Relaxed surfaces of Nb3Mn3C (Fd-3m)

Miller indices refer to the conventional cell with roughly a = 11.3 Å. A slab's termination, or an adsorbate's site, needn't be the most stable one. Unless it was free, the lattice is the bulk crystal's, which may come from another functional.

A (111) slab (8 C, 24 Mn and 24 Nb atoms, net moment 23.9 μB), relaxed in PBEsol with the first 21 atoms held:
56
Lattice="8.0007 0 0 -4.0004 6.9288 0 0 0 26.3556" pbc="T T F"
Mn 0 0 11.116
Mn 4 0 11.116
Mn -2 3.464 11.116
C 2 3.464 11.116
Mn 6.001 1.155 11.801
Nb 0.437 2.562 12.289
Nb 3.563 2.562 12.289
Nb 2 5.269 12.289
Mn 2 0.261 12.433
Mn -0.774 5.066 12.433
Mn 4.775 5.066 12.433
Nb 4.437 0.252 13.923
Nb 7.564 0.252 13.923
Nb 6.001 2.96 13.923
C 0 2.31 14.382
C 4 2.31 14.382
Mn -2 5.774 14.382
C 2 5.774 14.382
Nb 2 1.659 14.842
Nb 0.437 4.367 14.842
Nb 3.563 4.367 14.842
Nb 0.475 2.584 7.604
Nb 3.525 2.584 7.604
Nb 2 5.225 7.604
C 2 1.092 7.718
C -0.054 4.651 7.718
C 4.055 4.651 7.718
Mn 6.001 1.155 7.857
Nb -2 4.002 8.361
Nb -3.535 6.66 8.361
Nb -0.465 6.66 8.361
Mn -0.77 1.865 9.777
Mn 4.77 1.865 9.777
Mn 2 6.663 9.777
Nb 2 1.645 9.972
Nb 0.424 4.374 9.972
Nb 3.576 4.374 9.972
Mn -2 5.774 10.407
Mn -2 4.36 16.297
Mn -3.225 6.481 16.297
Mn -0.775 6.481 16.297
Nb -0.471 2.038 16.479
Nb 4.472 2.038 16.479
Nb 2 6.318 16.479
Mn 2 3.464 16.901
Mn 2 1.148 17.645
Mn -0.006 4.623 17.645
Mn 4.006 4.623 17.645
C 6.001 1.155 17.868
Mn -2 5.774 18.265
Nb 4.292 0.168 18.728
Nb 7.709 0.168 18.728
Nb 6.001 3.128 18.728
Mn 0.73 2.731 18.868
Mn 3.271 2.731 18.868
Mn 2 4.932 18.868

A (110) slab (12 C, 36 Mn and 36 Nb atoms, net moment 26.2 μB), relaxed in PBEsol with the first 28 atoms held:
84
Lattice="8.0007 0 0 0 11.3148 0 0 0 25.5553" pbc="T T F"
Mn 0 0 11.39
Mn 4 0 11.39
Nb 6.001 2.032 11.39
Mn 0.774 2.281 11.39
Mn 3.226 2.281 11.39
Nb 2 4.861 11.39
C 0 5.657 11.39
C 4 5.657 11.39
Nb 6.001 6.454 11.39
Mn 4.775 9.034 11.39
Mn 7.226 9.034 11.39
Nb 2 9.282 11.39
Mn 2 0.548 12.616
Mn 6.001 10.767 12.616
Nb 4.437 4.243 12.954
Nb 7.564 4.243 12.954
Nb 0.437 7.072 12.954
Nb 3.563 7.072 12.954
Mn 2 2.829 13.391
C 6.001 2.829 13.391
C 2 8.486 13.391
Mn 6.001 8.486 13.391
Nb 4.437 1.414 13.828
Nb 7.564 1.414 13.828
Nb 0.437 9.9 13.828
Nb 3.563 9.9 13.828
Mn 2 5.11 14.165
Mn 6.001 6.205 14.165
C 0 0 7.404
C 4 0 7.404
Nb 2 0.739 7.526
Mn 0.761 3.461 7.476
Mn 3.239 3.461 7.476
Nb 6.001 3.867 7.477
Nb 2 7.448 7.477
Mn 4.761 7.854 7.476
Mn 7.24 7.854 7.476
Nb 6.001 10.576 7.526
Mn 0 5.657 7.592
Mn 4 5.657 7.592
Mn 2 5.142 8.608
Mn 6.001 6.173 8.608
Nb 4.435 1.403 8.961
Nb 7.566 1.403 8.961
Nb 0.435 9.912 8.961
Nb 3.566 9.912 8.961
C 6.001 2.834 9.327
C 2 8.481 9.327
Mn 2 2.866 9.436
Mn 6.001 8.448 9.436
Nb 4.432 4.22 9.871
Nb 7.569 4.22 9.871
Nb 0.432 7.095 9.871
Nb 3.569 7.095 9.871
Mn 2 0.579 10.128
Mn 6.001 10.736 10.128
Mn 0 5.657 15.311
Mn 4 5.657 15.311
C 0 0 15.413
C 4 0 15.413
Nb 2 0.769 15.377
Mn 0.791 3.392 15.362
Mn 3.209 3.392 15.362
Nb 6.001 3.656 15.384
Nb 2 7.659 15.384
Mn 4.791 7.922 15.362
Mn 7.21 7.922 15.362
Nb 6.001 10.545 15.377
Mn 2 5.143 16.695
Mn 6.001 6.172 16.695
Nb 4.53 1.473 16.904
Nb 7.471 1.473 16.904
Nb 0.529 9.842 16.904
Nb 3.471 9.842 16.904
Mn 2 2.781 17.256
Mn 6.001 8.534 17.256
C 6.001 2.925 17.583
Nb 4.31 4.248 17.642
Nb 7.692 4.248 17.642
Nb 0.309 7.067 17.642
Nb 3.691 7.067 17.642
C 2 8.39 17.583
Mn 2 0.659 18.106
Mn 6.001 10.655 18.106

A (311) slab (12 C, 36 Mn and 36 Nb atoms, net moment 14.4 μB), relaxed in PBEsol with the first 36 atoms held:
84
Lattice="8.0007 0 0 -4.0004 13.2677 0 0 0 24.8018" pbc="T T F"
Nb 0.437 2.808 10.589
Nb 3.563 2.808 10.589
Mn 0 0 10.829
Mn 4 0 10.829
Mn -2 6.634 10.829
C 2 6.634 10.829
Mn -2 11.925 10.802
Mn 6.001 1.342 10.856
Nb 0.437 10.46 11.069
Nb 3.563 10.46 11.069
Mn 2 0.875 11.847
Nb 6.001 3.958 11.814
Nb 0.437 5.636 11.922
Nb 3.563 5.636 11.922
Mn -0.774 8.21 12.177
Mn 4.775 8.21 12.177
Nb 2 8.104 12.402
C 0 3.618 12.535
C 4 3.618 12.535
Mn -2 10.252 12.535
C 2 10.252 12.535
Nb 2 12.401 12.667
Mn -3.226 12.295 12.892
Mn -0.774 12.295 12.892
Nb -0.437 1.601 13.147
Nb 4.437 1.601 13.147
Mn 6.001 6.362 13.222
Nb 2 3.279 13.255
Nb 0.437 10.045 14
Nb 3.563 10.045 14
Mn 2 0.603 14.24
C 6.001 0.603 14.24
Mn 2 5.895 14.213
Mn 0 7.237 14.24
Mn 4 7.237 14.24
Mn -2 8.579 14.268
Mn 6.001 4.633 7.257
Mn 2 7.198 7.484
C -2 12.567 7.609
Mn 2 12.576 7.625
Mn 0.066 5.832 7.719
Mn 3.934 5.832 7.719
Nb 0.173 3.112 7.818
Nb 3.828 3.112 7.818
Mn -2 6.913 8.434
Nb 2 9.892 8.534
Nb -0.449 11.681 8.564
Nb 4.449 11.681 8.564
Mn 4.764 0.955 8.808
Mn 7.237 0.955 8.808
C 2 2.963 8.922
Nb 2 0.804 9.042
C -0.064 9.625 8.991
C 4.064 9.625 8.991
Mn 6.001 2.966 9.175
Nb 2 5.076 9.301
Mn -0.818 5.029 9.534
Mn 4.818 5.029 9.534
Nb 0.436 7.671 9.721
Nb 3.564 7.671 9.721
Mn 2 12.371 9.838
Nb -2 9.358 9.866
Nb -0.501 4.437 14.486
Nb 4.501 4.437 14.486
Nb -2 11.173 15.209
Nb 0.425 12.821 15.309
Nb 3.575 12.821 15.309
Mn 2 8.158 15.428
Mn 0.748 2.222 15.644
Mn 3.253 2.222 15.644
Nb 6.001 2.13 15.681
Mn 2 4.305 15.835
Nb 6.001 6.352 16.016
C -0.085 10.872 16.117
C 4.086 10.872 16.117
C 6.001 4.221 16.252
Mn 0.754 6.351 16.26
Mn 3.247 6.351 16.26
Mn 2 0.622 16.424
Nb -0.495 8.801 16.385
Nb 4.495 8.801 16.385
Nb 2 10.514 16.38
Nb -0.035 3.886 17.126
Nb 4.035 3.886 17.126

A (100) slab (8 C, 24 Mn and 24 Nb atoms, net moment 18.3 μB), relaxed in PBEsol with the first 21 atoms held:
56
Lattice="8.0007 0 0 0 8.0007 0 0 0 25.4768" pbc="T T F"
Nb 6.001 4 10.837
Mn 6.001 1.226 11.085
Mn 6.001 6.775 11.085
Mn 0 0 11.633
Mn 4 0 11.633
C 0 4 11.633
C 4 4 11.633
Mn 2 1.226 12.181
Mn 2 6.775 12.181
Nb 2 4 12.429
Nb 4.437 2.437 13.047
Nb 7.564 2.437 13.047
Nb 4.437 5.564 13.047
Nb 7.564 5.564 13.047
Nb 6.001 0 13.665
Mn 0.774 0 13.914
Mn 3.226 0 13.914
Mn 2 2 14.462
C 6.001 2 14.462
Mn 2 6.001 14.462
C 6.001 6.001 14.462
Nb 0.142 1.514 7.637
Nb 3.859 1.514 7.637
Nb 0.142 6.486 7.637
Nb 3.859 6.486 7.637
Nb 2 4 8.11
Mn 4.753 4 8.241
Mn 7.248 4 8.241
C 2 1.928 8.622
C 2 6.073 8.622
Mn 6.001 2.137 8.874
Mn 6.001 5.864 8.874
Mn 4.805 0 9.329
Mn 7.196 0 9.329
Nb 2 0 9.574
Nb 0.499 2.443 10.23
Nb 3.501 2.443 10.23
Nb 0.499 5.558 10.23
Nb 3.501 5.558 10.23
Mn 0.816 4 14.951
Mn 3.185 4 14.951
Nb 6.001 4 15.161
Nb 4.436 1.541 15.902
Nb 7.565 1.541 15.902
Nb 4.436 6.46 15.902
Nb 7.565 6.46 15.902
Nb 2 0 16.447
Mn 2 2.747 16.76
Mn 2 5.254 16.76
Mn 4.093 4 16.983
Mn 7.908 4 16.983
C 4.015 0 17.28
C 7.986 0 17.28
Mn 6.001 2.735 17.777
Mn 6.001 5.266 17.777
Nb 6.001 0 17.926
